Relaxed surfaces of AcInIrSn2 (P4/nmm)

Miller indices refer to the conventional cell with roughly a = 4.8 Å, c = 11.5 Å. A slab's termination, or an adsorbate's site, needn't be the most stable one. Unless it was free, the lattice is the bulk crystal's, which may come from another functional.

A (101) slab (4 Ac, 4 In, 4 Ir and 8 Sn atoms), relaxed in RPBE:
20
Lattice="4.8174 0 0 0 12.6265 0 0 0 24.4446" pbc="T T F"
In 1.204 11.323 8.346
Ac 1.204 2.465 8.436
Sn 3.613 5.096 8.779
Ir 1.204 6.072 9.597
Sn 3.613 0.243 9.693
Sn 1.204 8.671 9.958
Ir 3.613 2.814 10.48
In 3.613 10.264 11.166
Sn 1.204 4.044 11.289
Ac 3.613 6.628 11.931
Ac 1.204 0.484 12.513
Sn 3.613 3.068 13.155
In 1.204 9.475 13.279
Ir 1.204 4.299 13.965
Sn 3.613 11.068 14.487
Ir 3.613 1.041 14.847
Sn 1.204 6.869 14.751
Sn 1.204 2.016 15.665
Ac 3.613 4.647 16.009
In 3.613 8.416 16.099

A (101) slab with C added as an adsorbate (8 Ac, 1 C, 8 In, 8 Ir and 16 Sn atoms), relaxed in RPBE with the first 22 atoms held:
41
Lattice="9.6349 0 0 0 12.6265 0 0 0 24.4446" pbc="T T F"
In 1.204 11.323 7.096
In 6.022 11.323 7.096
Ac 1.204 2.465 7.186
Ac 6.022 2.465 7.186
Sn 3.613 5.096 7.529
Sn 8.431 5.096 7.529
Ir 1.204 6.072 8.347
Ir 6.022 6.072 8.347
Sn 3.613 0.243 8.443
Sn 8.431 0.243 8.443
Sn 1.204 8.671 8.708
Sn 6.022 8.671 8.708
Ir 3.613 2.814 9.23
Ir 8.431 2.814 9.23
In 3.613 10.264 9.916
In 8.431 10.264 9.916
Sn 1.204 4.044 10.039
Sn 6.022 4.044 10.039
Ac 3.613 6.628 10.681
Ac 8.431 6.628 10.681
Ac 1.204 0.484 11.263
Ac 6.022 0.484 11.263
Sn 3.594 3.047 11.981
Sn 8.448 3.046 11.981
In 1.203 9.476 12.01
In 6.025 9.537 11.97
Ir 1.203 4.337 12.742
Ir 6.02 4.293 12.68
Sn 3.638 11.061 13.234
Sn 8.409 11.062 13.239
Sn 6.021 6.939 13.399
Sn 1.203 6.886 13.503
Ir 3.057 1.003 13.795
Ir 8.992 1.004 13.795
C 1.207 0.782 13.998
Sn 6.019 2.018 14.347
Ac 3.734 4.808 14.782
Ac 8.307 4.804 14.782
In 3.611 8.455 14.861
In 8.429 8.453 14.864
Sn 1.206 2.734 15.212

A (101) slab with CH3 added as an adsorbate (8 Ac, 1 C, 3 H, 8 In, 8 Ir and 16 Sn atoms), relaxed in RPBE with the first 22 atoms held:
44
Lattice="9.6349 0 0 0 12.6265 0 0 0 24.4446" pbc="T T F"
In 1.204 11.323 7.096
In 6.022 11.323 7.096
Ac 1.204 2.465 7.186
Ac 6.022 2.465 7.186
Sn 3.613 5.096 7.529
Sn 8.431 5.096 7.529
Ir 1.204 6.072 8.347
Ir 6.022 6.072 8.347
Sn 3.613 0.243 8.443
Sn 8.431 0.243 8.443
Sn 1.204 8.671 8.708
Sn 6.022 8.671 8.708
Ir 3.613 2.814 9.23
Ir 8.431 2.814 9.23
In 3.613 10.264 9.916
In 8.431 10.264 9.916
Sn 1.204 4.044 10.039
Sn 6.022 4.044 10.039
Ac 3.613 6.628 10.681
Ac 8.431 6.628 10.681
Ac 1.204 0.484 11.263
Ac 6.022 0.484 11.263
Sn 3.631 3.095 11.95
Sn 8.413 3.095 11.95
In 1.204 9.494 11.99
In 6.022 9.4 12.077
Ir 1.204 4.258 12.707
Ir 6.022 4.296 12.682
Sn 3.616 11.043 13.228
Sn 8.428 11.043 13.228
Sn 1.204 6.889 13.377
Ir 3.659 1.019 13.591
Ir 8.384 1.019 13.591
Sn 6.022 6.749 13.607
Sn 1.204 1.865 14.376
Sn 6.022 2.107 14.397
In 3.605 8.397 14.815
In 8.438 8.397 14.815
Ac 3.258 4.625 14.979
Ac 8.786 4.625 14.979
C 1.204 4.895 16.987
H 0.353 5.485 17.399
H 2.056 5.485 17.399
H 1.204 3.95 17.568

A (101) slab with CH3 added as an adsorbate (8 Ac, 1 C, 3 H, 8 In, 8 Ir and 16 Sn atoms), relaxed in RPBE with the first 22 atoms held:
44
Lattice="9.6349 0 0 0 12.6265 0 0 0 24.4446" pbc="T T F"
In 1.204 11.323 7.096
In 6.022 11.323 7.096
Ac 1.204 2.465 7.186
Ac 6.022 2.465 7.186
Sn 3.613 5.096 7.529
Sn 8.431 5.096 7.529
Ir 1.204 6.072 8.347
Ir 6.022 6.072 8.347
Sn 3.613 0.243 8.443
Sn 8.431 0.243 8.443
Sn 1.204 8.671 8.708
Sn 6.022 8.671 8.708
Ir 3.613 2.814 9.23
Ir 8.431 2.814 9.23
In 3.613 10.264 9.916
In 8.431 10.264 9.916
Sn 1.204 4.044 10.039
Sn 6.022 4.044 10.039
Ac 3.613 6.628 10.681
Ac 8.431 6.628 10.681
Ac 1.204 0.484 11.263
Ac 6.022 0.484 11.263
Sn 3.613 3.066 11.901
Sn 8.43 3.093 11.9
In 1.142 9.484 12.01
In 6.083 9.484 12.01
Ir 1.213 4.313 12.718
Ir 6.012 4.313 12.719
Sn 3.612 11.064 13.115
Sn 8.429 11.09 13.279
Sn 1.149 6.871 13.531
Sn 6.074 6.871 13.531
Ir 3.608 1.028 13.58
Ir 8.426 1.065 13.577
Sn 1.208 2.008 14.403
Sn 6.01 2.008 14.403
In 3.612 8.356 14.516
Ac 3.611 4.6 14.754
Ac 8.428 4.607 14.775
In 8.429 8.441 14.914
C 3.612 8.844 16.709
H 2.713 9.43 16.937
H 4.509 9.431 16.938
H 3.611 7.926 17.312

A (101) slab with CH3 added as an adsorbate (8 Ac, 1 C, 3 H, 8 In, 8 Ir and 16 Sn atoms), relaxed in RPBE with the first 22 atoms held:
44
Lattice="9.6349 0 0 0 12.6265 0 0 0 24.4446" pbc="T T F"
In 1.204 11.323 7.096
In 6.022 11.323 7.096
Ac 1.204 2.465 7.186
Ac 6.022 2.465 7.186
Sn 3.613 5.096 7.529
Sn 8.431 5.096 7.529
Ir 1.204 6.072 8.347
Ir 6.022 6.072 8.347
Sn 3.613 0.243 8.443
Sn 8.431 0.243 8.443
Sn 1.204 8.671 8.708
Sn 6.022 8.671 8.708
Ir 3.613 2.814 9.23
Ir 8.431 2.814 9.23
In 3.613 10.264 9.916
In 8.431 10.264 9.916
Sn 1.204 4.044 10.039
Sn 6.022 4.044 10.039
Ac 3.613 6.628 10.681
Ac 8.431 6.628 10.681
Ac 1.204 0.484 11.263
Ac 6.022 0.484 11.263
Sn 8.43 3.111 11.899
Sn 3.612 2.979 11.976
In 1.175 9.507 12.001
In 6.049 9.507 12
Ir 1.223 4.343 12.705
Ir 6.001 4.343 12.705
Sn 3.612 11.084 13.148
Sn 8.429 11.115 13.238
Sn 1.196 6.932 13.479
Sn 6.026 6.932 13.48
Ir 8.422 1.083 13.588
Ir 3.605 0.999 13.938
Sn 1.157 2.106 14.363
Sn 6.054 2.105 14.365
Ac 3.61 4.77 14.732
Ac 8.427 4.772 14.724
In 3.611 8.465 14.771
In 8.429 8.472 14.847
C 3.597 0.254 15.957
H 2.706 12.262 16.139
H 4.487 12.262 16.144
H 3.595 1.071 16.694

A (101) slab (8 Ac, 8 In, 8 Ir and 16 Sn atoms), relaxed in RPBE with the first 22 atoms held:
40
Lattice="9.6349 0 0 0 12.6265 0 0 0 24.4446" pbc="T T F"
In 1.204 11.323 7.096
In 6.022 11.323 7.096
Ac 1.204 2.465 7.186
Ac 6.022 2.465 7.186
Sn 3.613 5.096 7.529
Sn 8.431 5.096 7.529
Ir 1.204 6.072 8.347
Ir 6.022 6.072 8.347
Sn 3.613 0.243 8.443
Sn 8.431 0.243 8.443
Sn 1.204 8.671 8.708
Sn 6.022 8.671 8.708
Ir 3.613 2.814 9.23
Ir 8.431 2.814 9.23
In 3.613 10.264 9.916
In 8.431 10.264 9.916
Sn 1.204 4.044 10.039
Sn 6.022 4.044 10.039
Ac 3.613 6.628 10.681
Ac 8.431 6.628 10.681
Ac 1.204 0.484 11.263
Ac 6.022 0.484 11.263
Sn 3.612 3.064 11.906
Sn 8.431 3.064 11.906
In 1.204 9.473 12.022
In 6.022 9.473 12.021
Ir 1.204 4.288 12.718
Ir 6.022 4.288 12.718
Sn 3.614 11.052 13.244
Sn 8.43 11.052 13.244
Sn 1.204 6.865 13.483
Sn 6.022 6.865 13.484
Ir 3.613 1.03 13.587
Ir 8.43 1.03 13.587
Sn 1.204 2.006 14.42
Sn 6.022 2.006 14.42
Ac 3.613 4.652 14.756
Ac 8.43 4.652 14.756
In 3.613 8.394 14.843
In 8.43 8.394 14.843
